Relaxed surfaces of Mg3Mn4Si4 (Immm)

Miller indices refer to the conventional cell with roughly a = 3.9 Å, b = 6.6 Å, c = 12.9 Å. A slab's termination, or an adsorbate's site, needn't be the most stable one. Unless it was free, the lattice is the bulk crystal's, which may come from another functional.

A (121) slab (15 Mg, 20 Mn and 20 Si atoms), relaxed in r2SCAN:
55
Lattice="7.6093 0 0 -2.4001 9.1467 0 0 0 25.9638" pbc="T T F"
Mn 2.258 8.321 7.202
Si 5.255 1.526 7.326
Si 1.506 2.663 7.6
Mg 1.274 5.379 7.612
Mn -0.751 3.294 7.72
Mg 0.086 0.3 8.145
Mg 3.976 3.79 8.144
Mn -1.558 5.977 8.083
Si 3.68 6.565 8.164
Si 0.083 7.806 8.324
Mn 3.083 1.1 8.51
Mn 5.559 1.857 9.767
Si 6.174 4.249 9.9
Si 2.579 5.425 10.068
Mg 2.258 8.223 10.127
Mn 0.242 6.099 10.221
Mg 1.065 2.902 10.416
Mn -0.571 8.778 10.56
Mg 4.985 6.648 10.772
Si 7.105 0.327 10.871
Si 3.461 1.463 10.998
Mn 4.091 3.864 11.149
Mn -1.004 4.726 12.273
Si -0.376 7.112 12.408
Si 3.594 8.238 12.631
Mg 5.68 1.927 12.673
Mn 1.275 8.923 12.792
Mg 2.071 5.713 12.982
Mn 2.868 2.502 13.171
Mg 0.863 0.351 13.29
Si 0.548 3.188 13.333
Si 4.518 4.314 13.556
Mn 5.147 6.699 13.691
Mn 0.051 7.561 14.815
Si 3.081 0.816 14.965
Si 7.047 1.952 15.093
Mg -0.843 4.778 15.192
Mn 4.714 2.648 15.403
Mg 3.078 8.524 15.548
Mn 3.9 5.327 15.742
Mg 1.885 3.203 15.836
Si 1.564 6.001 15.896
Si 5.578 7.177 16.063
Mn 0.983 0.422 16.196
Mn 3.46 1.179 17.454
Si 4.06 3.62 17.639
Mg 6.457 1.979 17.819
Si 0.463 4.861 17.8
Mg 0.166 7.636 17.82
Mn 5.701 5.449 17.881
Mn 4.893 8.131 18.244
Mg 2.868 6.047 18.351
Si 2.636 8.762 18.364
Si 1.288 0.753 18.637
Mn 1.884 3.104 18.762

A (001) slab (6 Mg, 8 Mn and 8 Si atoms, net moment 0.4 μB), relaxed in r2SCAN with the first 8 atoms held:
22
Lattice="3.9699 0 0 0 6.9106 0 0 0 25.6744" pbc="T T F"
Mg 0 3.455 10.421
Mg 0 0 12.032
Si 1.985 2.23 12.032
Si 1.985 4.681 12.032
Mg 0 3.455 13.643
Mn 1.985 1.372 14.307
Mn 1.985 5.539 14.307
Si 0 0 14.908
Mg 1.985 0 7.204
Mn 0 2.097 7.903
Mn 0 4.814 7.903
Si 1.985 3.455 8.137
Si 0 0 9.131
Mn 1.985 1.396 9.738
Mn 1.985 5.515 9.738
Si 1.985 3.455 15.612
Mn 0 2.068 16.27
Mn 0 4.842 16.27
Mg 1.985 0 16.98
Mg 1.985 3.455 18.348
Si 0 1.169 18.556
Si 0 5.742 18.556

A (011) slab (6 Mg, 8 Mn and 8 Si atoms), relaxed in r2SCAN:
22
Lattice="3.9699 0 0 1.985 7.3459 0 0 0 25.0016" pbc="T T F"
Mn 1.985 4.615 7.121
Mg 3.97 0.49 7.346
Si 1.985 2.298 7.678
Si 3.97 5.898 7.936
Mn 1.985 0.591 9.316
Mg 3.97 3.26 9.468
Mn 1.985 5.913 9.562
Si 3.97 0.699 10.807
Si 1.985 4.313 11.428
Mn 1.985 1.89 11.714
Mg 3.97 6.296 11.741
Mn 3.97 0.516 13.287
Mg 3.97 3.455 13.26
Si 1.985 5.439 13.573
Si 1.985 1.707 14.194
Mn 1.985 3.839 15.439
Mg 3.97 6.492 15.533
Mn 3.97 1.814 15.685
Si 3.97 3.854 17.065
Si 3.97 0.108 17.323
Mg 1.985 1.916 17.655
Mn 1.985 5.137 17.88
